Relaxed structures from a DFT study of interstitial H near the interface of amorphous HfO2 on amorphous InGaZnO4

They can include metastable forms and reference structures, such as a clean host or a free molecule. Learned potentials proposed many of the starting structures, and made any amorphous part.

A periodic cell (Ga20HHf40In20O160Zn20, charge -1), relaxed in r2SCAN:
261
Lattice="11 0 0 0 11 0 0 0 26.3517" pbc="T T T"
O 7.856 1.056 0.064
O 5.997 8.433 0.16
In 1.664 9.339 0.288
O 5.114 0.122 0.455
O 4.334 5.73 0.452
Ga 0.817 4.376 0.725
O 3.382 8.29 0.699
In 9.486 2.2 0.91
O 10.3 5.614 0.861
Zn 5.155 2.041 1.024
O 0.14 7.975 1.186
O 7.657 9.81 1.522
O 7.132 5.493 1.71
Zn 6.901 7.54 1.665
In 4.793 9.614 1.831
In 1.843 1.093 1.94
In 9.668 9.524 1.947
O 0.694 10.327 1.914
Zn 7.251 0.646 2.038
O 0.681 2.87 1.979
O 1.778 5.437 1.975
O 3.614 2.205 2.25
O 6.622 2.513 2.243
Ga 8.954 5.582 2.236
In 3.602 6.616 2.232
O 8.703 7.498 2.391
O 9.188 3.737 2.604
Ga 0.627 6.824 2.574
O 9.154 0.984 2.807
O 5.276 7.795 2.847
O 3.19 10.553 2.843
Zn 2.879 3.831 2.911
Zn 6.13 4.232 2.89
O 1.955 7.9 3.199
O 5.867 10.941 3.271
O 4.463 4.905 3.452
Ga 1.654 9.715 3.621
O 10.388 5.976 3.671
Zn 4.23 1.004 3.825
Zn 8.134 2.505 3.782
In 10.989 3.85 3.801
O 10.194 9.328 4.029
O 1.163 0.678 4.137
O 1.851 4.088 4.538
O 7.567 5.985 4.605
In 8.982 7.635 4.608
In 10.114 0.386 4.742
In 5.654 7.097 4.814
Ga 6.674 10.367 4.821
O 6.778 3.227 4.962
O 3.57 6.682 5.004
O 7.104 8.632 5.038
O 10.031 2.657 5.218
O 3.694 2.175 5.42
O 2.272 9.582 5.394
O 8.063 0.421 5.523
In 3.561 4.599 5.612
O 5.244 0.057 5.774
Ga 7.2 4.737 5.913
Zn 5.523 2.072 6.024
Ga 2.893 7.988 6.05
In 2.058 0.679 6.11
O 5.542 5.437 6.375
O 9.702 7.59 6.599
O 0.042 10.812 6.592
O 4.643 8.319 6.795
Ga 10.538 3.112 6.945
Zn 0.194 8.882 6.917
O 1.625 7.526 7.253
Ga 4.811 10.085 7.273
Ga 7.884 0.742 7.365
O 8.293 4.78 7.394
O 10.97 4.835 7.416
O 1.021 2.049 7.517
O 6.601 2.122 7.637
O 3.065 4.572 7.646
Ga 9.601 6.11 7.654
Zn 5.489 6.825 7.773
O 3.167 10.776 7.794
O 9.292 2.13 7.933
Zn 1.615 5.804 8.089
O 6.323 10.495 8.225
O 8.892 10.596 8.384
Zn 2.257 3.056 8.559
O 7.238 7.143 8.613
In 10.735 0.596 8.731
O 0.589 9.483 8.861
In 7.823 3.365 8.977
In 7.755 9.063 9.083
Zn 5.566 1.277 9.17
O 4.103 2.693 9.288
Ga 2.382 9.984 9.296
O 4.554 6.321 9.389
O 10.185 6.668 9.394
Ga 4.453 4.474 9.651
O 2.06 5.814 10.041
O 3.685 8.866 9.953
O 6.308 4.478 10.101
Ga 10.898 8.306 10.129
O 1.702 0.37 10.264
O 7.05 1.833 10.37
O 1.53 2.992 10.429
O 4.58 0.367 10.52
O 8.988 3.925 10.621
In 6.414 6.674 10.579
Ga 3.128 7.209 10.607
O 10.022 1.146 10.726
O 9.285 9.029 10.677
Ga 9.619 5.636 10.845
O 6.532 8.866 10.797
In 3.162 1.767 11.066
Ga 4.945 9.719 11.133
O 1.403 8.143 11.165
In 8.196 0.471 11.411
Ga 1.758 4.536 11.373
O 3.725 4.264 11.498
Zn 0.467 0.256 11.712
O 8.208 6.444 11.673
Zn 6.86 3.294 11.781
O 0.01 5.033 11.891
O 4.607 6.966 11.917
In 9.947 3.004 12.323
In 8.87 8.533 12.738
Ga 4.463 5.352 12.798
O 10.796 9.8 12.789
O 8.078 2.096 12.923
O 4.899 9.803 12.925
H 2.311 9.733 12.993
O 3.166 1.338 13.105
O 6.126 4.503 13.115
Ga 1.16 8.439 13.093
O 0.273 1.622 13.221
O 7.948 10.469 13.172
O 1.717 4.085 13.331
O 10.536 7.313 13.267
O 2.124 6.758 13.457
Zn 7.781 5.728 13.598
Zn 5.788 8.371 13.68
O 9.511 4.499 13.901
O 7.439 7.61 13.898
Hf 0.317 5.654 14.025
Zn 3.458 10.5 13.971
Hf 1.949 2.401 14.259
Zn 10.717 10.901 14.278
O 4.213 5.514 14.616
Hf 7.706 0.919 14.737
O 6 2.243 15.122
O 1.489 8.553 15.07
Hf 2.948 7.091 15.343
O 4.677 8.184 15.318
Hf 5.523 4.174 15.37
O 7.249 5.143 15.52
O 9.283 10.998 15.543
O 0.938 0.195 15.739
O 8.869 2.417 15.742
O 3.421 2.87 15.725
O 0.701 2.733 15.802
O 10.262 6.003 15.793
O 1.72 5.479 15.864
O 3.731 10.779 15.859
O 6.398 10.819 15.881
Hf 9.056 4.391 16.087
Hf 4.771 1.279 16.492
Hf 10.412 1.339 16.748
Hf 5.739 9.085 16.793
Hf 1.092 9.534 16.872
O 7.397 8.041 16.993
Hf 1.931 3.39 17.347
O 2.31 7.708 17.276
O 10.631 8.109 17.293
O 5.418 4.327 17.351
Hf 0.53 6.282 17.407
O 10.804 4.186 17.519
O 8.248 4.701 17.91
O 4.979 7.407 17.926
O 10.445 10.556 17.93
O 5.922 1.482 18.122
O 3.498 2.277 18.221
Hf 6.631 6.121 18.17
Hf 8.919 8.723 18.226
O 1.052 1.863 18.338
O 2.327 10.206 18.274
O 9.326 1.955 18.37
O 2.039 5.099 18.556
O 5.072 9.917 18.572
O 7.899 10.389 18.693
Hf 3.472 8.471 19.034
Hf 5.204 3.226 19.181
Hf 9.767 3.811 19.268
O 10.536 6.017 19.291
O 8.014 7.168 19.256
Hf 2.528 0.81 19.606
Hf 9.552 0.43 19.685
O 5.747 5.314 19.731
Hf 6.257 0.235 19.816
O 1.599 7.77 19.771
O 9.897 8.798 20.061
O 6.798 2.536 20.23
O 4.503 1.265 20.367
Hf 1.329 5.74 20.378
O 8.558 4.784 20.506
O 0.434 0.168 20.571
O 2.919 9.94 20.626
O 0.404 3.97 20.661
O 4.2 7.595 20.7
O 9.611 2.238 20.814
O 4.099 3.817 20.793
Hf 9.208 6.686 20.915
O 8.036 0.195 21.029
Hf 0.715 9.121 21.082
O 2.213 1.962 21.317
O 5.934 9.884 21.49
Hf 4.618 5.708 21.61
Hf 7.545 3.548 21.787
O 0.104 6.95 21.774
Hf 0.335 2.221 21.87
O 7.881 7.803 21.916
O 2.493 5.896 21.996
Hf 4.065 2.319 22.314
O 6.455 5.189 22.301
Hf 4.116 9.213 22.269
Hf 7.842 9.759 22.448
O 2.015 8.669 22.623
O 10.048 9.534 22.598
O 3.983 0.221 22.843
O 8.883 5.548 22.849
O 6.101 2.431 22.89
O 5.028 7.369 23.116
O 4.091 4.277 23.223
O 8.654 2.858 23.344
O 0.565 0.804 23.462
O 0.355 3.39 23.511
Hf 1.489 6.931 23.456
Hf 7.195 6.696 23.574
O 8.469 0.058 24.053
O 7.164 8.734 24.151
O 3.189 2.108 24.291
Hf 9.63 4.418 24.385
Hf 10.361 10.405 24.404
O 3.91 9.267 24.52
O 6.077 0.301 24.572
Hf 7.212 2.018 24.622
O 0.054 6.011 24.607
O 2.917 6.336 24.717
Hf 4.071 0.241 24.88
O 5.846 5.835 24.915
O 0.588 8.622 24.929
Hf 1.147 2.066 25.008
Hf 3.946 4.363 25.188
O 8.465 6.353 25.234
Hf 4.542 7.429 25.34
O 5.505 3.06 25.723
O 8.178 3.623 25.672
Hf 7.253 10.02 25.797
O 10.739 0.812 25.941
O 10.703 3.352 25.926
Hf 10.125 7.274 25.88
O 9.261 9.22 25.893
O 2.21 3.699 26.026
O 2.324 0.395 26.137
Zn 6.788 4.836 26.292

A periodic cell (Ga20HHf40In20O160Zn20, charge -1), relaxed in r2SCAN:
261
Lattice="11 0 0 0 11 0 0 0 26.3517" pbc="T T T"
O 7.843 1.037 0.056
O 6.042 8.389 0.113
In 1.718 9.313 0.235
O 4.377 5.704 0.449
O 5.169 0.084 0.461
Ga 0.876 4.351 0.722
O 3.431 8.265 0.683
In 9.49 2.185 0.875
O 10.377 5.608 0.908
Zn 5.241 2.021 0.997
O 0.205 7.978 1.126
O 7.614 9.782 1.542
Zn 6.991 7.521 1.604
O 7.186 5.44 1.709
In 4.842 9.575 1.824
In 1.885 1.059 1.908
In 9.698 9.598 1.859
O 0.753 10.31 1.852
O 0.793 2.878 2.007
O 1.849 5.395 1.982
Zn 7.269 0.606 2.073
O 3.671 2.165 2.198
In 3.647 6.614 2.221
O 6.643 2.442 2.339
Ga 8.997 5.532 2.265
O 8.799 7.481 2.311
Ga 0.658 6.791 2.477
O 9.268 0.865 2.629
O 9.236 3.678 2.653
O 5.373 7.766 2.789
O 3.209 10.464 2.83
Zn 2.949 3.783 2.899
Zn 6.189 4.217 2.917
O 1.982 7.85 3.151
O 5.848 10.884 3.404
O 4.504 4.902 3.468
Ga 1.625 9.645 3.588
Zn 4.226 0.951 3.724
O 10.469 5.955 3.653
In 0.117 3.873 3.801
Zn 8.157 2.47 3.854
O 10.35 9.335 3.929
O 1.243 0.657 4.098
O 7.696 6.03 4.525
In 9.15 7.648 4.522
In 10.215 0.416 4.606
O 2.009 4.04 4.59
In 5.822 7.238 4.763
Ga 6.855 10.431 4.848
O 3.708 6.887 4.949
O 6.766 3.32 5.006
O 7.32 8.705 4.985
O 8.186 0.736 5.217
O 10.196 2.665 5.193
O 3.752 1.762 5.399
O 2.123 9.502 5.442
In 3.659 4.873 5.547
Ga 7.285 4.847 5.88
In 2.046 0.661 6.118
Zn 5.444 2.202 6.069
Ga 3.043 8.074 6.141
O 5.998 0.148 6.327
O 5.673 5.66 6.314
O 9.947 7.579 6.467
O 0.002 10.797 6.509
O 4.798 8.53 6.73
Zn 0.423 8.862 6.798
Ga 10.625 3.104 6.94
Ga 7.766 1.022 7.099
O 0.11 4.822 7.348
O 8.38 4.903 7.359
O 1.843 7.502 7.388
Ga 4.933 10.195 7.509
O 1.001 1.988 7.61
O 3.313 4.623 7.566
Ga 9.78 6.138 7.552
O 6.484 2.306 7.705
Zn 5.641 7.022 7.726
O 9.205 2.205 7.776
O 3.204 10.802 7.761
O 8.533 10.618 8.009
Zn 1.74 5.69 8.092
In 10.436 0.448 8.483
O 7.301 7.276 8.65
O 0.686 9.618 8.847
In 7.818 3.534 8.957
O 5.871 10.481 9.029
Zn 1.965 2.433 9.175
In 7.657 9.213 9.219
Ga 4.221 4.649 9.257
O 4.576 6.592 9.27
O 10.38 6.681 9.257
Ga 2.448 10.136 9.338
Zn 5.5 1.507 9.393
O 3.875 2.796 9.534
O 6.099 4.544 9.977
Ga 10.996 8.339 10.018
O 2.501 5.499 10.06
O 3.7 9.09 10.184
O 2.016 0.608 10.304
O 7.199 2.037 10.306
O 9.243 3.987 10.438
O 10.092 0.982 10.462
O 9.361 8.997 10.514
In 6.388 6.653 10.564
Ga 3.237 7.269 10.553
Ga 9.727 5.731 10.717
O 1.269 2.984 10.936
O 1.447 7.874 11.025
O 6.595 8.802 11.026
O 4.941 0.804 11.138
Ga 5.112 9.965 11.173
In 8.314 0.741 11.47
O 8.262 6.415 11.548
Zn 0.591 0.379 11.63
In 3.301 1.945 11.559
Ga 1.835 4.619 11.617
Zn 6.611 3.257 11.78
O 0.113 5.319 11.86
O 4.597 6.867 11.917
O 3.539 4.016 12.138
In 10.309 3.236 12.154
In 8.774 8.413 12.509
O 0.071 9.805 12.587
H 2.637 9.221 12.831
Ga 4.45 5.357 12.947
O 7.54 2.005 12.989
Ga 1.213 8.35 12.996
O 5.021 9.933 13.027
O 8.177 10.429 13.03
O 6.159 4.563 13.129
O 2.555 1.01 13.245
O 10.667 1.476 13.16
O 10.507 7.403 13.326
O 2.138 6.532 13.441
O 1.14 3.806 13.562
Zn 7.865 5.687 13.614
Zn 5.76 8.34 13.624
O 7.404 7.54 13.794
O 9.476 4.482 13.855
Zn 3.366 10.292 13.957
Zn 10.104 10.65 13.98
Hf 0.249 5.683 14.105
Hf 1.328 2.014 14.467
Hf 7.273 0.874 14.664
O 4.279 5.428 14.797
O 1.563 8.499 14.979
O 5.511 2.161 15.121
O 4.692 8.133 15.304
Hf 5.709 4.145 15.377
Hf 2.968 7.026 15.355
O 0.532 0.212 15.491
O 8.816 10.782 15.469
O 7.394 5.1 15.572
O 8.311 2.286 15.734
O 5.96 10.748 15.824
O 2.756 2.48 15.858
O 10.976 2.708 15.922
O 1.657 5.512 15.89
O 10.197 5.948 15.868
O 3.203 10.631 15.894
Hf 9.186 4.187 16.121
Hf 4.399 1.13 16.526
Hf 9.881 1.074 16.577
Hf 1.249 9.658 16.686
Hf 5.79 8.94 16.81
O 7.477 7.966 16.947
O 2.389 7.753 17.246
O 10.742 8.191 17.209
O 5.438 4.267 17.331
Hf 0.551 6.346 17.437
Hf 1.71 3.312 17.468
O 10.848 4.289 17.639
O 8.305 4.587 17.919
O 5.047 7.335 17.934
O 10.414 10.556 17.856
O 5.764 1.412 18.04
Hf 6.72 6.038 18.161
Hf 8.992 8.704 18.168
O 9.269 1.941 18.313
O 3.413 2.254 18.262
O 2.263 10.255 18.305
O 5.043 9.865 18.531
O 2.073 5.082 18.586
O 7.898 10.356 18.587
O 0.969 1.961 18.686
Hf 3.482 8.454 19.022
Hf 5.166 3.169 19.124
O 8.077 7.133 19.222
Hf 9.78 3.756 19.287
O 10.556 6.072 19.327
Hf 6.253 0.212 19.739
Hf 9.611 0.398 19.652
Hf 2.493 0.804 19.677
O 5.811 5.243 19.718
O 1.616 7.744 19.743
O 9.923 8.861 20.017
O 6.786 2.456 20.147
O 4.495 1.227 20.374
Hf 1.35 5.725 20.382
O 8.591 4.749 20.542
O 0.456 0.135 20.616
O 2.925 9.889 20.626
O 0.371 4.004 20.745
O 4.223 7.555 20.675
O 9.627 2.185 20.775
O 4.128 3.79 20.785
O 8.055 0.147 20.939
Hf 9.231 6.667 20.919
Hf 0.746 9.087 21.069
O 2.219 1.966 21.391
O 5.939 9.883 21.45
Hf 4.649 5.676 21.587
Hf 7.493 3.492 21.715
O 0.128 6.986 21.78
Hf 0.331 2.217 21.869
O 7.866 7.801 21.867
O 2.519 5.886 21.999
Hf 4.08 2.296 22.306
O 6.493 5.168 22.29
Hf 4.141 9.186 22.253
Hf 7.859 9.752 22.4
O 2.046 8.651 22.628
O 10.035 9.525 22.589
O 3.986 0.188 22.838
O 6.118 2.38 22.864
O 8.94 5.637 22.879
O 5.065 7.359 23.104
O 4.13 4.258 23.212
O 8.655 2.895 23.272
O 0.574 0.796 23.46
O 0.359 3.375 23.526
Hf 1.508 6.92 23.456
Hf 7.224 6.698 23.56
O 8.482 0.097 24.019
O 7.233 8.736 24.129
O 3.226 2.093 24.287
Hf 9.663 4.407 24.353
Hf 10.366 10.403 24.381
O 3.93 9.242 24.523
O 6.09 0.281 24.555
Hf 7.259 1.983 24.581
O 0.072 6.001 24.625
O 2.939 6.313 24.715
Hf 4.093 0.222 24.861
O 5.872 5.806 24.89
O 0.581 8.617 24.9
Hf 1.173 2.053 25.004
Hf 3.997 4.335 25.177
O 8.461 6.325 25.284
Hf 4.564 7.399 25.325
O 8.23 3.577 25.647
O 5.556 3.034 25.709
Hf 7.245 10.013 25.79
O 10.757 0.811 25.926
O 10.738 3.351 25.941
Hf 10.133 7.264 25.887
O 9.275 9.244 25.921
O 2.252 3.678 26.008
O 2.356 0.381 26.113
Zn 6.874 4.853 26.254

A periodic cell (Ga20HHf40In20O160Zn20, charge -1), relaxed in r2SCAN:
261
Lattice="11 0 0 0 11 0 0 0 26.3517" pbc="T T T"
O 7.808 1.059 0.051
O 6.007 8.409 0.119
In 1.688 9.331 0.217
O 4.335 5.73 0.444
O 5.145 0.091 0.456
Ga 0.833 4.358 0.717
O 3.396 8.282 0.68
In 9.463 2.2 0.867
O 10.349 5.626 0.926
Zn 5.205 2.03 0.984
O 0.185 7.985 1.113
O 7.595 9.79 1.542
Zn 6.968 7.556 1.618
O 7.162 5.466 1.714
In 4.806 9.579 1.817
O 0.719 10.316 1.846
In 1.851 1.062 1.899
In 9.672 9.597 1.863
O 0.731 2.868 1.989
O 1.821 5.382 1.984
Zn 7.234 0.611 2.063
O 3.634 2.165 2.189
In 3.615 6.62 2.225
O 6.601 2.444 2.328
Ga 8.967 5.544 2.292
O 8.779 7.494 2.321
Ga 0.625 6.784 2.461
O 9.228 0.891 2.643
O 9.202 3.688 2.672
O 5.34 7.772 2.798
O 3.179 10.461 2.831
Zn 2.922 3.791 2.882
Zn 6.165 4.222 2.883
O 1.953 7.841 3.139
O 5.826 10.884 3.403
O 4.487 4.887 3.454
Ga 1.596 9.634 3.588
Zn 4.2 0.954 3.714
O 10.452 5.956 3.662
Zn 8.118 2.45 3.83
In 0.089 3.863 3.808
O 10.327 9.332 3.93
O 1.23 0.63 4.107
O 7.691 6.009 4.515
In 9.137 7.64 4.538
In 10.198 0.413 4.611
O 1.99 4.013 4.583
In 5.795 7.207 4.76
Ga 6.829 10.404 4.841
O 3.674 6.825 4.944
O 6.766 3.286 5.014
O 7.297 8.678 4.979
O 8.17 0.697 5.231
O 10.24 2.632 5.228
O 3.745 1.748 5.4
O 2.07 9.441 5.447
In 3.659 4.805 5.546
Ga 7.291 4.821 5.869
In 2.032 0.639 6.12
Zn 5.435 2.166 6.083
Ga 3.006 8.012 6.132
O 5.981 0.092 6.339
O 5.668 5.62 6.293
O 9.942 7.54 6.483
O 10.972 10.758 6.511
O 4.774 8.469 6.703
Zn 0.418 8.817 6.789
Ga 10.697 3.042 6.977
Ga 7.76 0.973 7.097
O 0.122 4.774 7.39
O 8.379 4.892 7.36
O 1.838 7.418 7.405
Ga 4.9 10.131 7.49
O 3.335 4.474 7.566
Ga 9.806 6.095 7.569
O 1.046 1.911 7.671
O 6.498 2.252 7.694
Zn 5.582 6.961 7.718
O 3.167 10.722 7.713
O 9.229 2.166 7.783
Zn 1.787 5.581 8.099
O 8.495 10.589 8.068
In 10.431 0.404 8.471
O 7.236 7.274 8.653
In 7.832 3.468 8.904
O 0.639 9.549 8.855
O 5.788 10.411 9.051
O 4.55 6.42 9.236
Zn 2.045 2.252 9.325
Ga 4.246 4.48 9.263
O 10.299 6.651 9.313
In 7.621 9.178 9.267
Ga 2.413 10.03 9.282
Zn 5.513 1.398 9.467
O 3.959 2.633 9.599
O 6.148 4.465 9.935
O 3.684 8.889 9.95
O 2.458 5.365 10.077
Ga 10.955 8.299 10.062
O 7.218 1.944 10.272
O 2.252 0.486 10.356
O 10.108 0.838 10.461
In 6.38 6.556 10.516
Ga 3.199 7.116 10.498
O 8.97 3.979 10.632
O 9.339 8.996 10.619
O 0.864 2.968 10.719
Ga 9.686 5.671 10.783
O 1.457 7.868 11.054
O 6.54 8.738 11.078
Ga 4.962 9.763 11.085
O 5.241 0.571 11.36
In 8.296 0.595 11.377
Zn 0.699 0.602 11.563
Ga 1.74 4.334 11.561
O 8.227 6.435 11.581
Zn 6.988 3.358 11.701
O 4.584 6.699 11.84
In 3.659 1.664 11.915
O 0.086 5.301 11.893
O 3.559 3.839 12.015
In 10.119 3.141 12.313
H 1.983 1.789 12.415
In 8.651 8.412 12.585
O 0.538 9.967 12.627
O 4.202 9.307 12.725
Ga 4.484 5.156 12.815
O 8.143 2.134 12.866
Ga 1.146 8.279 12.957
O 6.215 4.496 13.06
O 8.262 10.468 13.082
O 10.957 1.512 13.297
O 10.464 7.49 13.356
Zn 5.521 8.114 13.401
O 1.312 3.89 13.493
O 2.066 6.684 13.494
Zn 7.8 5.72 13.578
O 7.243 7.556 13.794
O 9.462 4.55 13.883
Zn 10.503 10.69 14.02
O 3.522 1.004 14.087
Hf 0.273 5.647 14.068
Zn 3.396 10.044 14.302
Hf 1.718 2.058 14.414
Hf 7.742 0.981 14.643
O 4.222 5.422 14.635
O 1.876 8.801 14.832
O 6.017 2.307 14.986
O 4.724 8.064 15.228
Hf 2.983 7.036 15.329
Hf 5.645 4.216 15.39
O 7.317 5.194 15.529
O 9.294 10.971 15.463
O 0.976 0.299 15.59
O 6.337 10.817 15.607
O 8.745 2.403 15.75
O 0.47 2.829 15.806
O 10.218 6.035 15.816
O 3.161 2.722 15.945
O 1.661 5.525 15.878
Hf 4.667 1.149 16.091
Hf 9.1 4.375 16.119
O 3.854 10.341 16.251
Hf 10.347 1.32 16.691
Hf 5.64 9.119 16.722
Hf 1.165 9.625 16.785
O 7.362 8.108 16.965
O 2.256 7.791 17.168
O 10.654 8.222 17.159
O 5.412 4.415 17.332
Hf 1.81 3.458 17.389
Hf 0.503 6.381 17.428
O 10.781 4.285 17.583
O 4.904 7.424 17.839
O 5.468 1.505 17.884
O 8.223 4.732 17.907
O 10.428 10.588 17.865
Hf 8.903 8.806 18.136
O 0.968 1.799 18.217
Hf 6.605 6.2 18.155
O 9.31 2.017 18.323
O 2.219 10.249 18.314
O 3.19 2.667 18.649
O 1.994 5.258 18.55
O 7.87 10.483 18.595
O 5.113 9.834 18.654
Hf 3.45 8.516 19.018
Hf 5.092 3.264 19.083
O 8.01 7.24 19.212
Hf 9.692 3.866 19.27
O 10.477 6.103 19.297
Hf 9.501 0.472 19.634
Hf 2.428 0.912 19.597
O 5.71 5.395 19.71
O 1.558 7.811 19.718
Hf 6.155 0.226 19.779
O 6.74 2.484 20.045
O 9.878 8.91 19.994
O 4.447 1.245 20.353
Hf 1.28 5.794 20.37
O 0.385 0.26 20.559
O 0.366 3.992 20.613
O 8.516 4.833 20.558
O 2.853 9.966 20.623
O 4.162 7.633 20.681
O 9.516 2.285 20.791
O 4.221 3.828 20.854
Hf 9.168 6.758 20.901
O 7.986 0.208 20.97
Hf 0.705 9.174 21.034
O 2.163 2.02 21.345
O 5.886 9.943 21.472
Hf 4.621 5.732 21.606
Hf 7.432 3.477 21.663
O 0.081 7.026 21.747
Hf 0.266 2.252 21.839
O 7.792 7.857 21.858
O 2.469 5.917 21.976
Hf 4.068 9.232 22.243
Hf 4.027 2.329 22.295
O 6.468 5.184 22.29
Hf 7.806 9.803 22.413
O 1.984 8.694 22.606
O 9.996 9.574 22.565
O 3.932 0.224 22.835
O 6.071 2.383 22.83
O 8.923 5.732 22.887
O 5.026 7.393 23.099
O 4.075 4.296 23.233
O 8.576 2.956 23.266
O 0.522 0.833 23.432
Hf 1.46 6.958 23.442
O 0.301 3.416 23.488
Hf 7.187 6.725 23.547
O 8.449 0.125 24.025
O 7.203 8.758 24.139
O 3.164 2.113 24.273
Hf 9.61 4.443 24.335
Hf 10.331 10.43 24.37
O 6.055 0.297 24.543
O 3.879 9.274 24.518
Hf 7.197 2.023 24.581
O 0.035 6.03 24.62
O 2.891 6.364 24.704
Hf 4.056 0.254 24.853
O 5.832 5.834 24.887
O 0.542 8.64 24.885
Hf 1.13 2.086 24.977
Hf 3.966 4.358 25.186
O 8.419 6.33 25.304
Hf 4.523 7.429 25.319
O 5.5 3.015 25.676
O 8.185 3.6 25.651
Hf 7.211 10.037 25.789
O 10.728 0.836 25.91
O 10.692 3.382 25.916
Hf 10.099 7.285 25.885
O 9.245 9.262 25.917
O 2.21 3.699 25.999
O 2.321 0.401 26.109
Zn 6.903 4.951 26.235
